Relaxed structures: Pnma Ca2SiO4(100) on Fm-3m PbS(110)

3 cells of Ca2SiO4(100) on 4 of PbS(110), with [01-1] along [1-10]; the film is strained by +1.8% and −4.3% in the plane and +1.4% along its normal. The learned potential PET-MAD placed the film on the substrate, for up to three pairs of terminations. DFT then relaxed up to 6 Å on each side of the interface, with the rest of the substrate held and the rest of the film rigid, and the same atoms of each slab alone.

The strained slab of Pnma Ca2SiO4(100) alone (48 Ca, 96 O and 24 Si atoms), relaxed in r2SCAN+rVV10:
168
Lattice="8.4066 0 0 0 11.8888 0 0 0 34.56" pbc="T T F"
Ca 1.455 2.68 6.691
Ca 4.258 6.643 6.691
Ca 7.06 10.606 6.691
O 2.719 0.939 7.023
O 7.799 3.291 7.022
O 5.521 4.902 7.023
O 2.195 7.254 7.022
O 8.323 8.865 7.023
O 4.997 11.216 7.022
Si 4.183 0.592 7.697
Si 6.985 4.555 7.697
Si 1.38 8.518 7.697
O 5.103 1.893 7.869
O 7.905 5.856 7.869
O 2.301 9.819 7.869
O 2.187 3.715 8.396
O 4.989 7.678 8.396
O 7.792 11.641 8.396
Ca 7.131 1.898 8.828
Ca 4.431 3.807 8.828
Ca 1.527 5.861 8.828
Ca 7.233 7.77 8.828
Ca 4.329 9.824 8.828
Ca 1.628 11.733 8.828
O 3.811 0.066 9.244
O 6.613 4.029 9.244
O 1.008 7.992 9.244
O 0.872 1.855 9.801
O 3.674 5.818 9.801
O 6.476 9.781 9.801
Si 1.799 3.166 9.926
Si 4.601 7.129 9.926
Si 7.404 11.092 9.926
O 6.688 0.468 10.669
O 3.23 2.911 10.668
O 1.083 4.431 10.669
O 6.032 6.874 10.668
O 3.886 8.394 10.669
O 0.428 10.837 10.668
Ca 4.434 0.947 11.258
Ca 7.237 4.91 11.258
Ca 1.632 8.873 11.258
Ca 0.245 0.96 11.963
Ca 3.047 4.922 11.963
Ca 5.849 8.885 11.963
O 2.493 0.478 12.596
O 7.451 2.93 12.602
O 5.295 4.441 12.596
O 1.846 6.893 12.602
O 8.097 8.404 12.596
O 4.649 10.856 12.602
Si 6.007 3.172 13.347
Si 0.403 7.135 13.347
Si 3.205 11.098 13.347
O 5.07 1.859 13.382
O 7.872 5.822 13.382
O 2.268 9.785 13.382
O 8.049 0.124 14.01
O 2.445 4.087 14.01
O 5.247 8.05 14.01
Ca 3.005 1.897 14.445
Ca 0.203 3.877 14.444
Ca 5.807 5.86 14.445
Ca 3.005 7.84 14.444
Ca 0.202 9.823 14.445
Ca 5.808 11.803 14.444
O 6.366 3.673 14.882
O 0.762 7.636 14.882
O 3.564 11.599 14.882
Si 0.001 0.623 15.547
O 0.939 1.936 15.512
Si 2.804 4.586 15.547
O 3.741 5.899 15.512
Si 5.606 8.549 15.547
O 6.543 9.861 15.512
O 6.965 0.861 16.292
O 3.517 3.314 16.293
O 1.361 4.824 16.292
O 6.319 7.277 16.293
O 4.163 8.787 16.292
O 0.715 11.24 16.293
Ca 5.765 2.833 16.929
Ca 0.161 6.796 16.929
Ca 2.963 10.759 16.929
Ca 1.564 2.831 17.631
Ca 4.366 6.794 17.631
Ca 7.168 10.757 17.631
O 2.763 0.861 18.268
O 7.721 3.315 18.265
O 5.565 4.824 18.268
O 2.117 7.278 18.265
O 8.367 8.787 18.268
O 4.919 11.241 18.265
Si 4.206 0.623 19.013
O 5.142 1.937 19.05
Si 7.008 4.586 19.013
O 7.944 5.9 19.05
Si 1.404 8.549 19.013
O 2.339 9.863 19.05
O 2.161 3.673 19.678
O 4.964 7.636 19.678
O 7.766 11.598 19.678
Ca 7.208 1.898 20.113
Ca 4.406 3.88 20.116
Ca 1.604 5.861 20.113
Ca 7.208 7.843 20.116
Ca 4.406 9.824 20.113
Ca 1.604 11.806 20.116
O 3.847 0.124 20.549
O 6.649 4.087 20.549
O 1.045 8.05 20.549
O 0.866 1.86 21.177
Si 1.804 3.172 21.214
O 3.668 5.822 21.177
Si 4.606 7.135 21.214
O 6.471 9.785 21.177
Si 7.408 11.098 21.214
O 6.696 0.48 21.963
O 3.248 2.932 21.957
O 1.092 4.443 21.963
O 6.05 6.895 21.957
O 3.894 8.405 21.963
O 0.446 10.858 21.957
Ca 4.45 0.959 22.597
Ca 7.252 4.922 22.597
Ca 1.648 8.885 22.597
Ca 0.231 0.948 23.305
Ca 3.033 4.911 23.305
Ca 5.835 8.874 23.305
O 2.484 0.464 23.883
O 7.432 2.91 23.886
O 5.286 4.427 23.883
O 1.827 6.873 23.886
O 8.088 8.39 23.883
O 4.629 10.836 23.886
Si 6.003 3.167 24.627
Si 0.398 7.13 24.627
Si 3.2 11.092 24.627
O 5.076 1.855 24.753
O 7.878 5.818 24.753
O 2.274 9.781 24.753
O 8.013 0.067 25.313
O 2.409 4.03 25.313
O 5.211 7.993 25.313
Ca 2.925 1.897 25.726
Ca 0.227 3.803 25.726
Ca 5.727 5.86 25.726
Ca 3.029 7.765 25.726
Ca 0.123 9.823 25.726
Ca 5.831 11.728 25.726
O 6.389 3.716 26.158
O 0.785 7.679 26.158
O 3.587 11.642 26.158
O 0.897 1.889 26.689
O 3.699 5.852 26.689
O 6.501 9.815 26.689
Si 8.383 0.589 26.863
Si 2.778 4.552 26.863
Si 5.581 8.515 26.863
O 6.921 0.935 27.535
O 3.591 3.287 27.535
O 1.317 4.898 27.535
O 6.393 7.25 27.535
O 4.119 8.861 27.535
O 0.788 11.213 27.535
Ca 5.658 2.68 27.87
Ca 0.054 6.643 27.87
Ca 2.856 10.606 27.87
